Relaxed point defects in Cd2Mg3Te5 (R3m)

Each is one defect in a periodic cell, named by the atoms that it adds and removes. Nearby atoms may have rearranged, and its site needn't be the most stable one. Unless it was free, the lattice is the bulk crystal's, which may come from another functional.

One Cd vacancy (Cd13Mg21Te35, net moment 1 μB), relaxed in r2SCAN+rVV10:
69
Lattice="9.1579 7.931 0 -20.6053 -3.9655 0 0 -2.6437 18.6705" pbc="T T T"
Cd -13.753 0.002 0.03
Cd -9.173 -0.008 0.03
Cd -4.576 0.005 0.033
Cd -6.89 3.981 0.034
Cd -0.014 0.02 0.174
Cd -2.302 3.966 0.169
Cd 2.243 3.96 0.162
Te -13.741 -0.007 2.847
Te -9.19 0.019 2.846
Te -4.573 -0.035 2.848
Te -6.835 3.972 2.848
Te -2.019 3.8 2.938
Te 2.031 3.838 2.949
Te 0.018 0.296 2.953
Cd -11.462 -1.462 3.754
Cd -6.897 -1.409 3.767
Cd -16.133 -1.264 3.772
Cd -9.232 2.713 3.769
Cd -4.466 2.671 3.758
Cd 6.993 6.654 3.761
Te 0.028 2.639 6.453
Te -16.012 -1.327 6.608
Te -11.433 -1.326 6.596
Te -6.859 -1.321 6.604
Te -2.277 -1.325 6.601
Te -9.143 2.643 6.607
Te -4.557 2.641 6.599
Mg -2.22 1.347 7.447
Mg -9.146 -2.702 7.451
Mg -13.717 -2.648 7.504
Mg -11.436 1.32 7.5
Mg -6.851 1.324 7.493
Mg 2.259 1.345 7.467
Mg 4.589 5.284 7.499
Te -9.153 -2.653 10.274
Te -13.734 -2.644 10.31
Te -11.448 1.316 10.307
Te -6.862 1.322 10.299
Te -2.273 1.332 10.273
Te 2.29 1.322 10.287
Te 4.585 5.289 10.304
Mg -16.028 -3.965 11.217
Mg -13.738 -0.002 11.234
Mg -9.154 -0.009 11.204
Mg -4.562 0.008 11.201
Mg 0.003 0.002 11.207
Mg -2.28 3.967 11.216
Mg 2.29 3.964 11.209
Te -16.032 -3.972 14.027
Te -11.449 -3.949 14.025
Te -9.165 0 14.013
Te -4.575 0.006 14.009
Te -0.008 0.002 14.014
Te 2.28 3.966 14.016
Te 6.846 3.962 14.041
Mg -18.328 -5.288 14.936
Mg -11.457 -1.303 14.949
Mg -6.87 -1.317 14.92
Mg -2.294 -1.319 14.94
Mg -4.573 2.644 14.936
Mg -0.008 2.644 14.934
Mg 4.553 2.633 14.952
Te -18.347 -5.276 17.737
Te -6.877 -1.317 17.717
Te -2.283 -1.308 17.738
Te -4.565 2.633 17.74
Te -0.023 2.63 17.731
Te -11.463 -1.283 17.754
Te 4.529 2.624 17.758
